Relaxed structures: Fm-3m LiI(110) on R3m CsGeI3(11-20)

2 cells of LiI(110) on 1 of CsGeI3(11-20), with [001] along [1-10-1]; the film is strained by +1.7% and −1.2% in the plane and +0.1% along its normal. The learned potential PET-MAD placed the film on the substrate, for up to three pairs of terminations. DFT then relaxed up to 6 Å on each side of the interface, with the rest of the substrate held and the rest of the film rigid, and the same atoms of each slab alone.

The interface (6 Cs, 6 Ge, 36 I and 18 Li atoms), relaxed in r2SCAN+rVV10:
66
Lattice="5.9553 0 0 0.2331 8.5009 0 0 0 57.6" pbc="T T F"
I 3.172 2.799 7.081
Ge 3.184 0.594 8.672
I 5.899 0.033 8.757
Cs 0.163 4.217 9.235
I 3.145 6.309 10.986
I 3.036 1.965 11.052
I 6.019 4.215 13.093
Ge 3.276 4.501 13.093
Cs 6.187 8.499 13.093
I 3.01 2.07 15.196
I 3.126 6.321 15.159
Ge 3.16 0.25 17.262
Cs 6.07 4.248 17.262
I 6.135 8.465 17.262
I 3.01 2.07 19.328
I 3.126 6.321 19.366
I 6.019 4.215 21.432
Ge 3.276 4.501 21.432
Cs 6.187 8.499 21.432
I 3.01 2.07 23.536
I 3.126 6.321 23.498
Ge 3.16 0.25 25.602
Cs 6.07 4.248 25.602
I 6.135 8.465 25.602
I 3.114 6.187 27.573
I 3.021 2.007 27.729
Cs 0.077 0 29.612
I 6.035 4.262 29.668
Ge 3.335 4.709 29.839
I 3.313 6.904 31.505
I 0.188 0.836 33.511
I 0.324 5.046 33.722
Li 3.305 5.214 33.95
Li 3.17 0.794 34.043
Li 0.256 2.949 35.587
Li 0.371 7.178 35.564
I 3.239 2.969 35.756
I 3.35 7.233 35.852
I 0.202 0.854 37.855
I 0.32 5.094 37.91
Li 3.178 0.871 37.972
Li 3.301 5.082 37.986
Li 0.261 2.972 39.996
I 3.239 2.972 39.996
Li 0.378 7.223 39.996
I 3.355 7.223 39.996
I 0.203 0.847 42.108
Li 3.18 0.847 42.108
I 0.319 5.098 42.108
Li 3.297 5.098 42.108
Li 0.261 2.972 44.22
I 3.239 2.972 44.22
Li 0.378 7.223 44.22
I 3.355 7.223 44.22
Li 3.178 0.852 46.208
Li 3.295 5.103 46.208
I 0.204 0.846 46.3
I 0.32 5.096 46.3
I 3.24 2.975 48.352
I 3.357 7.226 48.352
Li 0.263 2.979 48.648
Li 0.38 7.23 48.648
Li 3.18 0.85 50.116
Li 3.296 5.101 50.116
I 0.201 0.852 50.558
I 0.317 5.102 50.558

The strained slab of Fm-3m LiI(110) alone (18 I and 18 Li atoms), relaxed in r2SCAN+rVV10:
36
Lattice="5.9553 0 0 0.2331 8.5009 0 0 0 30.24" pbc="T T F"
I 0.205 0.84 6.672
I 0.321 5.09 6.672
Li 3.181 0.841 7.112
Li 3.297 5.091 7.112
Li 0.262 2.966 8.592
Li 0.379 7.216 8.592
I 3.24 2.966 8.881
I 3.357 7.217 8.881
I 0.203 0.84 10.922
I 0.319 5.09 10.922
Li 3.18 0.843 11.009
Li 3.297 5.094 11.009
Li 0.263 2.965 13.006
I 3.241 2.965 13.006
Li 0.38 7.216 13.006
I 3.357 7.216 13.006
I 0.205 0.84 15.118
Li 3.182 0.84 15.118
I 0.321 5.091 15.118
Li 3.299 5.091 15.118
Li 0.263 2.965 17.23
I 3.241 2.965 17.23
Li 0.38 7.216 17.23
I 3.357 7.216 17.23
Li 3.18 0.845 19.217
Li 3.297 5.096 19.217
I 0.206 0.839 19.311
I 0.322 5.09 19.311
I 3.242 2.968 21.362
I 3.358 7.219 21.362
Li 0.265 2.972 21.658
Li 0.382 7.223 21.658
Li 3.182 0.843 23.126
Li 3.298 5.093 23.126
I 0.203 0.845 23.568
I 0.319 5.095 23.568
